Relaxed structures: amorphous Zr65Ga19Ta16 oxide

A learned potential made each cell by melting and quenching, and DFT then relaxed it at 0 K.

A cell of the glass, with its volume free (Ga7O67Ta5Zr22), relaxed in r2SCAN+rVV10:
101
Lattice="10.7714 0 0 0 10.7714 0 0 0 10.7714" pbc="T T T"
O 1.824 4 0.06
O 8.557 3.106 0.157
O 10.522 8.719 0.164
Ta 2.965 5.644 0.269
O 9.495 6.176 0.348
Zr 7.942 7.728 0.335
Zr 8.223 1.009 0.44
Zr 1.13 10.385 0.429
O 1.816 1.508 0.609
O 4.783 0.57 0.922
O 4.2 7.005 0.901
Zr 4.587 9.034 0.93
O 1.307 6.639 1.006
O 10.042 0.626 1.25
O 7.095 5.901 1.328
Zr 8.782 4.618 1.38
O 6.478 8.673 1.596
O 5.787 3.496 1.893
Zr 1.936 3.144 1.963
O 10.548 3.653 2.046
O 3.431 4.764 1.967
O 7.289 0.905 2.248
Zr 0.334 7.722 2.328
O 0.985 9.734 2.424
Zr 5.244 1.767 2.51
Zr 5.5 5.413 2.569
O 8.928 7.952 2.713
O 4.01 9.503 2.794
Ga 10.661 0.359 3
O 3.365 2.178 3.161
O 10.328 6.003 3.161
Ga 7.204 8.619 3.234
O 0.879 1.839 3.46
O 8.354 4.646 3.484
O 1.629 4.435 3.629
O 4.305 6.735 3.751
O 1.771 7.621 3.854
Ga 7.922 0.963 4.014
Ta 10.513 3.842 4.01
O 6.877 6.931 3.972
Ga 2.599 5.944 4.07
O 9.461 10.576 4.215
O 6.298 2.037 4.348
O 9.063 2.504 4.305
Ta 8.822 6.464 4.378
O 5.774 4.652 4.477
O 7.032 9.831 4.532
Zr 3.382 9.058 4.555
O 4.01 0.292 5.04
Zr 2.309 1.59 5.071
Zr 7.516 3.593 5.396
O 10.163 5.219 5.377
O 1.665 10.224 5.383
O 9.023 7.986 5.507
O 0.775 3.103 5.563
Zr 5.404 6.338 5.66
O 3.185 5.735 5.807
O 7.777 5.602 5.937
O 4.772 8.382 5.889
O 7.735 0.85 6.016
O 3.779 2.685 6.02
Ta 8.514 9.886 5.968
Zr 5.431 1.381 6.151
O 8.961 3.368 6.877
Ga 3.423 4.268 6.921
O 10.132 10.209 6.979
O 6.509 2.858 7.063
O 1.697 1.332 7.196
Zr 0.064 4.184 7.188
O 5.069 5.022 7.274
Ta 1.34 10.281 7.318
O 6.597 7.128 7.35
O 7.722 9.479 7.644
O 5.447 0.177 7.697
Ga 8.332 6.371 7.753
O 3.047 9.578 7.754
O 1.964 3.995 7.984
O 10.184 5.939 8.019
Zr 5.577 8.865 7.95
O 4.298 7.377 8.533
O 0.744 8.58 8.455
Zr 8.191 2.896 8.704
O 10.439 3.14 8.893
O 7.587 4.963 8.868
Zr 5.684 5.818 9.036
Ga 2.698 8.201 8.994
Zr 9.438 9.787 9.016
O 3.493 2.015 9.113
O 8.932 7.732 9.111
O 8.905 0.966 9.168
O 0.71 0.233 9.261
Zr 1.568 2.396 9.382
O 2.065 6.461 9.417
Zr 4.991 0.923 9.653
Zr 0.093 6.95 9.754
O 5.125 9.654 9.801
O 6.659 1.905 9.87
O 6.464 7.499 9.892
O 4.351 4.801 10.067
O 8.121 9.798 10.633
O 2.661 9.168 10.671

A cell of the glass, with its volume free (Ga6O68Ta6Zr22), relaxed in r2SCAN+rVV10:
102
Lattice="10.6314 0 0 0 10.6314 0 0 0 10.6314" pbc="T T T"
Ta 8.356 4.615 0.455
O 6.584 0.918 0.598
Ta 0.873 5.557 0.572
Zr 10.189 0.097 0.847
O 4.631 5.224 0.824
O 9.7 6.281 0.812
O 1.842 7.096 0.875
O 4.06 9.14 0.907
O 8.929 1.704 1.022
Zr 5.206 7.249 1.001
O 3.83 1.19 1.084
O 1.337 9.688 1.24
Zr 8.447 7.821 1.264
Ta 4.66 3.222 1.412
O 6.83 3.548 1.469
O 7.115 6.075 1.473
Zr 5.261 10.53 1.854
O 0.557 1.156 2.291
O 3.105 3.545 2.318
O 9.076 9.441 2.313
Ta 7.638 1.895 2.376
O 9.008 4.309 2.378
O 1.124 5.051 2.413
Zr 2.259 8.505 2.49
O 6.314 8.412 2.6
O 3.878 7.057 2.71
O 5.39 1.945 2.76
O 7.012 0.218 3.034
O 5.199 4.502 3.297
Zr 7.252 5.088 3.32
O 8.787 6.767 3.332
O 4.014 9.644 3.466
Zr 3.094 5.227 3.589
O 9.083 1.55 3.714
O 0.964 7.445 3.69
Ga 7.807 9.368 3.804
Zr 10.396 5.581 3.886
O 7.225 3.035 4.042
Ta 0.397 1.174 4.103
O 1.547 9.966 4.18
O 2.183 1.857 4.519
Zr 5.084 7.976 4.518
O 6.518 6.447 4.737
Zr 5.285 2.774 4.786
Zr 3.377 0.238 5.042
O 5.377 0.797 5.037
O 8.697 4.867 5.013
O 0.045 2.898 5.079
O 3.788 6.52 5.109
O 8.92 8.611 5.103
O 3.722 4.015 5.204
O 1.521 5.088 5.166
O 6.51 9.173 5.215
Zr 8.683 2.708 5.513
Ga 8.269 6.868 5.509
Zr 0.312 8.771 5.477
O 10.308 0.147 5.607
O 10.287 6.673 5.927
O 4.003 9.41 6.212
O 7.869 0.946 6.297
Zr 2.006 3.113 6.279
O 6.301 3.871 6.282
O 3.734 1.776 6.435
Zr 4.73 5.365 6.554
O 1.807 7.937 6.628
Zr 6.07 10.424 6.851
O 5.287 7.316 6.964
Ta 1.085 6.119 7.142
O 7.859 6.513 7.274
Ga 9.067 10.5 7.328
O 9.049 3.293 7.449
O 1.048 1.791 7.477
O 10.375 9.212 7.541
O 0.864 4.309 7.643
O 3.614 3.809 7.782
O 3.033 6.163 7.791
O 7.611 9.336 7.771
Zr 7.56 4.606 8.004
Zr 3.552 8.286 7.959
O 6.086 1.463 8.223
Ga 4.335 2.147 8.353
O 5.684 5.243 8.42
O 5.249 9.332 8.452
Zr 6.634 7.703 8.589
O 3.394 0.696 8.843
Zr 10.553 2.541 8.856
O 0.445 6.636 8.865
O 9.036 0.968 8.957
Ga 0.3 8.486 9.14
O 2.106 8.968 9.258
Zr 3.888 5.069 9.526
Ga 7.322 1.507 9.627
O 7.668 3.358 9.71
O 7.906 5.853 9.663
O 4.555 7.148 9.672
O 4.575 3.121 10.09
O 0.821 1.091 10.171
O 2.061 4.53 10.194
O 10.135 4.07 10.39
Zr 2.643 0.059 10.462
O 9.707 8.911 10.462
O 6.849 8.208 10.629

A cell of the glass, with its volume free (Ga7O67Ta5Zr22), relaxed in r2SCAN+rVV10:
101
Lattice="10.751 0 0 0 10.751 0 0 0 10.751" pbc="T T T"
Zr 10.468 3.4 0.192
Zr 3.111 4.435 0.309
O 6.832 5.851 0.302
Ga 5.532 7.156 0.37
O 8.606 4.165 0.484
Zr 5.965 0.451 0.587
Zr 1.067 6.93 0.554
O 2.765 8.58 0.712
O 3.823 10.71 1.061
Zr 9.657 0.32 1.238
Zr 6.638 3.754 1.166
O 2.836 2.804 1.419
O 0.467 4.81 1.407
O 4.839 4.658 1.59
O 0.152 2.016 1.724
O 2.635 5.925 1.757
Zr 2.024 1.11 1.889
O 5.482 1.988 1.936
O 4.883 7.372 2.135
O 8.982 9.332 2.13
O 10.653 7.147 2.174
O 5.864 9.756 2.156
Ta 3.805 9.001 2.264
O 0.615 10.322 2.32
O 8.213 0.978 2.512
O 7.47 3.669 2.873
Ga 4.059 5.678 2.998
Zr 10.68 5.311 3.333
Zr 10.646 8.769 3.314
O 2.42 8.281 3.386
Zr 7.413 9.959 3.429
O 3.539 10.677 3.458
Zr 4.739 2.126 3.799
O 9.943 3.48 3.878
O 2.251 1.821 4.063
O 6.238 0.786 4.179
Zr 8.098 2.35 4.192
O 3.977 4.096 4.178
O 8.846 5.894 4.172
O 10.105 1.215 4.544
O 1.4 4.437 4.457
O 8.905 8.754 4.515
O 4.171 6.729 4.686
O 0.203 7.013 4.73
Ta 0.666 2.629 4.871
O 6.075 9.137 4.863
O 6.178 2.981 4.976
O 0.9 9.49 5.147
Zr 2.68 10.686 5.34
Zr 2.053 7.464 5.423
O 8.121 0.306 5.488
Ta 8.894 7.092 5.577
Ga 3.277 4.333 5.902
O 7.04 6.907 5.926
Ta 5.298 7.75 5.953
O 3.471 8.866 6.002
O 4.339 0.935 6.119
O 8.351 3.403 6.084
O 1.159 1.006 6.218
Zr 10.013 10.57 6.156
Zr 6.304 0.085 6.357
O 0.286 3.348 6.64
O 2.521 5.846 6.609
Ga 6.613 3.6 6.673
O 9.506 8.682 6.906
O 4.83 4.064 7.041
O 2.668 2.947 7.088
O 9.554 6.048 7.136
Ga 9.536 4.211 7.179
O 1.235 7.725 7.43
O 5.763 9.087 7.359
O 4.807 6.689 7.527
O 6.38 1.915 7.627
O 9.963 0.973 7.814
Zr 4.28 2.116 8.115
O 7.593 10.487 8.087
Zr 1.005 2.057 8.171
O 7.003 4.786 8.241
O 2.617 0.797 8.45
Zr 2.923 6.958 8.417
Ga 5.229 5.125 8.626
Zr 10.269 7.725 8.573
O 9.322 3.585 8.885
O 3.179 8.855 8.853
Ga 6.919 8.968 8.945
Zr 8.179 1.395 9.112
O 8.145 7.589 9.097
O 4.752 0.593 9.606
O 4.394 3.608 9.572
Zr 8.298 5.522 9.702
O 1.39 3.259 9.752
O 2.007 5.858 9.831
O 10.213 6.11 9.934
O 4.41 6.191 9.966
Ta 3.058 10.307 9.996
O 0.439 8.502 10.132
O 9.818 1.503 10.306
O 5.756 8.851 10.382
O 6.834 2.226 10.478
O 7.869 10.664 10.641
O 1.534 0.382 10.724

A cell of the glass, with its volume free (Ga6O68Ta6Zr22), relaxed in r2SCAN+rVV10:
102
Lattice="10.7123 0 0 0 10.7123 0 0 0 10.7123" pbc="T T T"
O 0.937 3.686 0.045
Zr 6.526 8.088 0.011
Zr 8.502 0.187 0.075
O 8.286 3.369 0.1
O 1.718 9.193 0.247
O 4.721 9.263 0.537
O 6.533 1.366 0.664
O 4.025 1.499 0.905
Zr 1.148 5.565 0.983
Zr 2.1 2.292 1.236
O 9.816 9.276 1.204
O 5.921 3.772 1.325
O 9.8 5.21 1.339
O 7.144 9.623 1.319
Ga 5.289 0.092 1.441
O 5.56 6.691 1.394
O 2.895 6.648 1.49
O 0.41 1.176 1.595
Ta 7.533 2.798 1.785
Zr 4.296 5.078 1.752
O 8.585 1.129 1.969
O 8.102 7.227 1.986
Zr 0.987 9.963 1.986
O 2.405 4.26 2.123
O 2.556 0.495 2.626
O 0.337 6.792 2.76
O 9.029 3.45 2.876
Ga 6.558 6.763 2.942
Zr 8.602 9.089 2.905
Ta 9.369 5.698 3.139
Zr 10.117 1.751 3.332
O 2.217 8.847 3.259
O 5.048 10.608 3.283
O 7.448 5.203 3.52
O 6.572 2.417 3.61
O 1.112 2.728 3.555
O 10.342 10.171 3.59
O 4.883 4.93 3.751
O 5.559 7.715 4.07
O 7.64 10.252 4.117
Ga 1.299 7.537 4.228
Ta 3.301 10.297 4.176
O 8.876 7.441 4.287
O 10.325 4.999 4.627
O 2.426 6.113 4.597
Zr 6.312 0.694 4.944
Ta 6.374 4.034 4.862
Zr 1.754 4.093 4.887
O 1.789 0.222 5.159
Zr 4.374 6.704 5.227
O 9.898 1.362 5.299
O 3.519 8.734 5.45
O 4.293 0.619 5.584
O 3.366 3.324 5.616
O 0.43 8.495 5.579
O 8.064 3.647 5.699
O 6.129 5.593 5.898
Ta 0.095 10.594 5.928
Ga 9.266 7.838 6.071
O 5.845 2.65 6.171
O 6.099 9.743 6.403
O 0.745 3.495 6.548
O 7.561 0.873 6.622
Zr 9.663 4.388 6.698
O 9.21 9.649 6.714
O 10.031 6.391 6.91
O 4.775 7.283 7.113
Zr 4.022 2.167 7.175
O 7.704 7.765 7.207
O 2.372 5.909 7.332
Zr 4.305 9.297 7.32
O 0.684 0.69 7.548
Ta 7.496 9.798 7.726
Zr 7.412 2.461 7.839
O 3.358 0.348 7.987
O 5.207 4.63 8.019
Zr 6.385 6.297 8
O 9.447 2.629 8.076
O 7.945 4.691 8.116
O 2.699 3.232 8.301
Zr 0.839 6.738 8.257
O 0.359 8.699 8.508
O 10.625 4.775 8.691
O 2.927 8.651 8.738
O 5.506 2.217 8.786
Zr 0.723 2.758 8.758
Zr 3.52 5.092 8.82
O 5.951 9.037 8.808
O 7.656 0.657 8.995
Zr 1.626 10.342 9.089
O 4.806 6.768 9.668
O 8.242 9.012 9.692
O 10.285 0.01 9.921
O 2.058 6.242 9.927
O 7.431 6.435 9.879
O 1.777 1.429 10.036
Zr 8.969 5.133 9.977
Ga 10.052 8.657 10.1
O 10.313 6.8 10.179
Ga 5.123 2.591 10.574
Zr 3.371 7.903 10.645
O 3.855 4.056 10.65

A cell of the glass, with its volume free (Ga7O67Ta5Zr22), relaxed in r2SCAN+rVV10:
101
Lattice="10.6791 0 0 0 10.6791 0 0 0 10.6791" pbc="T T T"
O 4.221 6.603 0.238
O 10.063 9.081 0.183
Ga 6.574 10.179 0.323
O 7.43 6.135 0.425
Zr 10.514 0.441 0.636
Ta 8.517 7.782 0.902
Ga 1.021 8.243 0.915
Zr 3.139 10.523 0.891
Zr 2.767 5.576 0.984
O 8.798 1.423 1.077
Zr 5.267 2.821 1.209
O 3.112 3.37 1.191
O 7.276 3.613 1.251
Zr 9.5 3.333 1.741
O 7.642 9.434 1.693
O 6.021 0.812 1.757
O 1.31 10.004 1.776
O 0.658 4.553 1.911
O 10.11 7.379 1.935
O 5.149 4.825 1.977
O 2.224 7.389 2.137
Ta 7.004 5.272 2.2
O 0.387 1.979 2.257
O 4.142 9.518 2.348
O 2.909 1.247 2.709
O 8.925 5.016 2.704
O 7.539 7.189 2.652
Zr 8.033 0.473 2.878
O 9.853 10.447 2.901
Zr 1.901 3.221 3.067
O 2.814 5.177 3.057
O 5.221 2.697 3.388
Zr 0.131 5.991 3.375
O 5.043 6.987 3.434
O 8.462 2.41 3.517
Zr 4.587 0.464 3.593
Zr 0.967 0.222 3.739
Zr 3.206 7.944 3.83
Zr 4.54 4.817 4.149
O 6.666 4.816 4.051
Ta 6.597 7.877 4.252
O 6.605 0.818 4.384
O 2.732 9.913 4.398
O 0.467 4.251 4.47
O 1.272 7.328 4.467
O 7.744 9.334 4.627
O 3.101 3.489 4.754
Zr 6.925 2.854 4.898
O 5.206 9.156 4.881
O 1.188 1.841 4.986
O 9.659 6.478 5.113
O 3.74 6.322 5.401
O 0.198 9.882 5.399
O 4.281 0.923 5.558
O 6.916 6.852 5.752
O 8.464 4 5.852
O 5.358 3.75 6.028
Zr 10.592 3.379 6.206
Zr 0.355 7.956 6.199
Zr 6.557 10.411 6.181
Zr 3.087 2.418 6.405
O 2.543 8.37 6.429
Ga 3.377 10.02 6.354
Ta 8.443 5.855 6.549
O 6.95 1.697 6.748
Ga 0.45 0.235 6.989
O 9.872 1.612 6.995
O 2.245 0.583 7.209
Ta 3.187 6.566 7.202
O 9.222 7.496 7.301
O 1.517 3.204 7.461
O 4.958 10.089 7.491
O 7.993 10.096 7.546
O 9.889 4.892 7.605
O 1.304 6.463 7.597
O 3.779 4.848 7.767
O 0.289 9.293 7.886
Zr 5.61 3.942 8.127
O 7.155 5.561 8.076
O 4.248 2.157 8.162
O 4.322 7.54 8.262
Zr 8.227 1.473 8.42
Zr 9.193 8.937 8.82
Ga 4.95 0.526 8.981
O 7.481 3.285 8.985
Zr 0.282 5.544 9.34
O 9.601 0.399 9.427
O 6.678 0.785 9.614
Ga 8.059 4.985 9.695
Zr 2.79 2.755 9.777
O 9.375 6.908 9.834
O 4.92 3.769 10.023
O 1.88 4.481 9.953
Ga 3.981 8.085 9.966
O 7.553 8.75 10.079
O 4.865 9.697 10.329
O 9.638 4.251 10.428
O 2.415 9.048 10.387
O 1.559 1.275 10.466
O 4.17 1.377 10.608
O 1.296 6.712 10.587

A cell of the glass, with its volume free (Ga6O68Ta6Zr22), relaxed in r2SCAN+rVV10:
102
Lattice="10.8966 0 0 0 10.8966 0 0 0 10.8966" pbc="T T T"
Zr 5.544 1.953 0.031
O 2.299 8.245 0.245
O 7.767 3.774 0.289
Ga 0.463 10.306 0.348
O 5.421 10.484 0.31
Zr 0.855 3.917 0.384
O 2.064 5.605 0.511
O 8.016 6.251 0.481
O 7.668 8.75 0.501
O 2.198 0.048 0.694
O 7.43 1.202 0.79
Ta 3.648 9.555 0.77
Ga 7.083 10.322 1.248
O 10.534 5.439 1.271
Zr 0.806 7.266 1.319
O 9.857 2.979 1.353
O 4.713 8.207 1.608
O 0.047 9.069 1.631
Zr 6.388 6.972 1.671
O 4.42 1.821 1.796
O 1.557 2.721 1.817
Ta 8.774 4.732 1.776
Zr 2.52 1.053 2.494
O 7.023 5.205 2.544
O 3.522 10.08 2.699
O 0.574 0.514 2.839
Ga 10.703 2.292 2.906
O 6.633 10.721 2.983
Ga 5.59 1.346 3.133
O 4.85 6.219 3.09
O 2.012 7.466 3.193
O 7.006 8.023 3.235
O 9.411 6.279 3.303
O 6.552 2.842 3.442
O 8.997 3.855 3.557
Zr 4.017 7.956 3.618
O 9.503 1.393 4.03
O 0.638 3.492 4.125
Zr 5.658 4.661 4.207
O 8.655 9.797 4.398
O 2.587 1.363 4.527
Ga 8.073 2.482 4.529
Zr 8.476 7.729 4.548
Zr 10.538 10.484 4.456
O 3.865 4.021 4.682
O 10.597 8.304 4.658
O 5.124 0.805 4.794
Zr 10.233 5.011 4.78
Ga 2.278 3.149 4.938
O 4.978 9.091 5.035
O 2.056 9.591 4.98
Zr 6.771 10.304 5.113
Ta 1.453 7.788 5.167
O 1.094 5.824 5.34
O 6.375 6.138 5.456
O 3.406 7.055 5.564
O 7.046 3.628 5.824
Zr 3.634 10.727 5.758
O 7.664 1.192 5.853
O 9.072 6.292 5.94
O 7.222 8.521 6.113
O 9.689 3.821 6.448
O 10.729 10.787 6.381
O 1.731 3.449 6.708
Zr 7.622 5.279 6.939
Zr 5.487 7.72 6.899
O 5.899 0.056 7.039
O 1.343 7.768 7.097
Zr 2.243 5.6 7.161
O 2.968 0.644 7.349
O 4.992 2.509 7.286
Ta 6.728 2.081 7.361
O 3.945 9.09 7.397
Ta 10.827 3.336 7.922
O 5.964 5.972 7.97
O 3.569 4.455 8.148
O 0.644 5.1 8.243
Zr 10.41 0.064 8.306
O 9.268 1.802 8.264
O 0.923 1.771 8.415
Zr 3.084 2.382 8.354
O 7.417 3.721 8.406
Zr 2.333 8.602 8.735
O 6.248 8.573 8.675
O 8.308 6.382 8.811
O 3.02 6.728 8.835
O 9.084 9.405 8.824
Zr 5.391 10.314 8.864
O 6.825 1.272 9.207
O 0.864 9.849 9.39
O 4.237 1.3 9.637
O 3.679 9.689 9.737
O 10.279 3.56 9.802
Zr 6.843 5.183 9.886
Ta 8.715 7.926 9.901
O 2.416 3.402 10.106
Zr 3.616 5.207 10.102
Zr 8.799 2.095 10.342
O 5.22 3.801 10.267
O 10.402 7.545 10.479
O 10.098 0.604 10.597
O 5.346 6.218 10.818
